Relaxed surfaces of Pb2V2O7 (P21/c)

Miller indices refer to the conventional cell with roughly a = 7.1 Å, b = 7.2 Å, c = 13.4 Å, beta = 105.9°. A slab's termination, or an adsorbate's site, needn't be the most stable one. Unless it was free, the lattice is the bulk crystal's, which may come from another functional.

A (001) slab (28 O, 8 Pb and 8 V atoms), relaxed in r2SCAN:
44
Lattice="7.1257 0 0 0 7.1771 0 0 0 26.3939" pbc="T T F"
O 5.878 0.061 7.301
O 1.731 1.217 8.02
O 6.675 2.999 8.122
O 3.815 5.641 8.139
Pb 1.531 5.968 8.203
Pb 4.314 2.858 8.29
V 5.084 6.698 8.596
V 0.862 2.342 8.905
O 1.956 3.613 9.311
O 4.503 0.877 9.503
O 6.302 5.763 9.605
O 0.333 1.525 10.436
O 4.684 3.57 10.526
O 1.972 6.338 10.481
V 5.727 4.86 11.033
V 1.39 0.479 11.423
Pb 2.437 4.273 11.632
Pb 5.044 1.254 11.944
O 7.007 4.253 11.941
O 4.771 5.899 11.935
O 2.676 1.38 12.096
O 0.5 7.081 12.688
O 4.163 3.493 13.706
O 1.987 4.968 14.298
O 4.781 0.665 14.453
O 7.017 2.311 14.459
Pb 6.744 4.842 14.45
Pb 2.225 0.684 14.761
V 3.273 4.068 14.971
V 6.062 1.272 15.361
O 2.69 2.75 15.913
O 7.104 7.159 15.867
O 4.33 5.114 15.958
O 5.486 2.174 16.789
O 0.159 4.465 16.891
O 2.707 0.024 17.083
V 3.801 5.931 17.489
V 6.704 3.11 17.798
Pb 0.348 6.447 18.104
Pb 3.131 2.38 18.191
O 0.847 2.052 18.255
O 5.113 6.588 18.272
O 2.932 4.806 18.374
O 5.911 3.65 19.093

A (001) slab with CO added as an adsorbate (1 C, 29 O, 8 Pb and 8 V atoms), relaxed in r2SCAN with the first 30 atoms held:
46
Lattice="7.1257 0 0 0 7.1771 0 0 0 26.3939" pbc="T T F"
O 5.878 0.061 6.051
O 1.731 1.217 6.77
O 6.675 2.999 6.872
O 3.815 5.641 6.889
Pb 4.314 2.858 7.04
Pb 1.531 5.968 6.953
V 5.084 6.698 7.346
V 0.862 2.342 7.655
O 1.956 3.613 8.061
O 4.503 0.877 8.253
O 6.302 5.763 8.355
O 0.333 1.525 9.186
O 1.972 6.338 9.231
O 4.684 3.57 9.276
V 5.727 4.86 9.783
V 1.39 0.479 10.173
Pb 2.437 4.273 10.382
Pb 5.044 1.254 10.694
O 7.007 4.253 10.691
O 4.771 5.899 10.685
O 2.676 1.38 10.846
O 0.5 7.081 11.438
O 4.163 3.493 12.456
O 1.987 4.968 13.048
O 4.781 0.665 13.203
O 7.017 2.311 13.209
Pb 6.744 4.842 13.2
Pb 2.225 0.684 13.511
V 3.273 4.068 13.721
V 6.062 1.272 14.111
O 7.106 7.16 14.618
O 2.682 2.752 14.655
O 4.328 5.112 14.715
O 5.482 2.172 15.538
O 0.151 4.463 15.657
O 2.712 0.03 15.833
V 3.803 5.935 16.243
V 6.693 3.104 16.555
Pb 3.127 2.388 16.949
Pb 0.362 6.452 16.855
O 0.833 2.046 17.015
O 5.118 6.589 17.027
O 2.926 4.821 17.133
O 5.884 3.625 17.851
C 5.078 1.196 19.665
O 6.131 0.891 19.926

A (001) slab with H2O added as an adsorbate (2 H, 29 O, 8 Pb and 8 V atoms), relaxed in r2SCAN with the first 30 atoms held:
47
Lattice="7.1257 0 0 0 7.1771 0 0 0 26.3939" pbc="T T F"
O 5.878 0.061 6.051
O 1.731 1.217 6.77
O 6.675 2.999 6.872
O 3.815 5.641 6.889
Pb 4.314 2.858 7.04
Pb 1.531 5.968 6.953
V 5.084 6.698 7.346
V 0.862 2.342 7.655
O 1.956 3.613 8.061
O 4.503 0.877 8.253
O 6.302 5.763 8.355
O 0.333 1.525 9.186
O 1.972 6.338 9.231
O 4.684 3.57 9.276
V 5.727 4.86 9.783
V 1.39 0.479 10.173
Pb 2.437 4.273 10.382
Pb 5.044 1.254 10.694
O 7.007 4.253 10.691
O 4.771 5.899 10.685
O 2.676 1.38 10.846
O 0.5 7.081 11.438
O 4.163 3.493 12.456
O 1.987 4.968 13.048
O 4.781 0.665 13.203
O 7.017 2.311 13.209
Pb 6.744 4.842 13.2
Pb 2.225 0.684 13.511
V 3.273 4.068 13.721
V 6.062 1.272 14.111
O 2.644 2.75 14.602
O 7.107 7.159 14.625
O 4.311 5.096 14.766
O 5.463 2.16 15.537
O 0.133 4.439 15.704
O 2.772 0.092 15.852
V 3.818 5.965 16.276
V 6.652 3.08 16.579
Pb 0.411 6.451 16.859
O 0.77 2.009 17.042
Pb 3.089 2.431 16.979
O 5.156 6.568 17.092
O 2.879 4.934 17.187
O 5.814 3.566 17.885
H 4.835 0.544 18.55
O 4.463 1.303 19.034
H 5.134 2.003 18.975

A (001) slab with H2O added as an adsorbate (2 H, 29 O, 8 Pb and 8 V atoms), relaxed in r2SCAN with the first 30 atoms held:
47
Lattice="7.1257 0 0 0 7.1771 0 0 0 26.3939" pbc="T T F"
O 5.878 0.061 6.051
O 1.731 1.217 6.77
O 6.675 2.999 6.872
O 3.815 5.641 6.889
Pb 4.314 2.858 7.04
Pb 1.531 5.968 6.953
V 5.084 6.698 7.346
V 0.862 2.342 7.655
O 1.956 3.613 8.061
O 4.503 0.877 8.253
O 6.302 5.763 8.355
O 0.333 1.525 9.186
O 1.972 6.338 9.231
O 4.684 3.57 9.276
V 5.727 4.86 9.783
V 1.39 0.479 10.173
Pb 2.437 4.273 10.382
Pb 5.044 1.254 10.694
O 7.007 4.253 10.691
O 4.771 5.899 10.685
O 2.676 1.38 10.846
O 0.5 7.081 11.438
O 4.163 3.493 12.456
O 1.987 4.968 13.048
O 4.781 0.665 13.203
O 7.017 2.311 13.209
Pb 6.744 4.842 13.2
Pb 2.225 0.684 13.511
V 3.273 4.068 13.721
V 6.062 1.272 14.111
O 2.675 2.752 14.633
O 7.097 7.155 14.62
O 4.333 5.097 14.738
O 5.514 2.179 15.549
O 0.166 4.458 15.674
O 2.663 7.149 15.826
V 3.784 5.916 16.251
V 6.709 3.11 16.573
Pb 0.337 6.468 16.85
O 0.843 2.06 17.04
Pb 3.151 2.375 17.007
O 5.084 6.614 17.024
O 2.934 4.798 17.176
O 5.903 3.652 17.881
H 4.621 3.438 19.222
O 3.72 3.244 19.543
H 3.277 4.096 19.466
